Relaxed structures: NiSb with Bi on 5 of 10 Sb sites

The cell and atoms relaxed within their starting symmetry. The learned potential PET-MAD chose the sites of any additives.

The crystal (Bi5Ni10Sb5), relaxed in r2SCAN:
20
Lattice="6.5695 -0.0028 0.0293 -0.0029 6.968 0 -0.4578 -3.4838 7.9483" pbc="T T T"
Ni 6.558 0.063 0.039
Ni 3.338 3.448 0.055
Sb 2.252 1.165 0.782
Sb 5.543 2.324 0.802
Ni 4.473 0.085 1.558
Ni 1.213 3.355 1.618
Bi 3.47 4.644 2.425
Bi 0.187 5.8 2.378
Ni 2.459 0.132 3.158
Ni 5.732 3.354 3.186
Sb 4.692 1.145 3.979
Sb 1.402 2.329 4.007
Ni 0.343 0.093 4.729
Ni 3.652 3.342 4.812
Bi 5.913 -2.324 5.575
Bi 2.626 -1.152 5.557
Ni 4.866 0.069 6.387
Ni 1.656 3.463 6.412
Bi 0.587 1.156 7.183
Sb 3.87 2.321 7.2
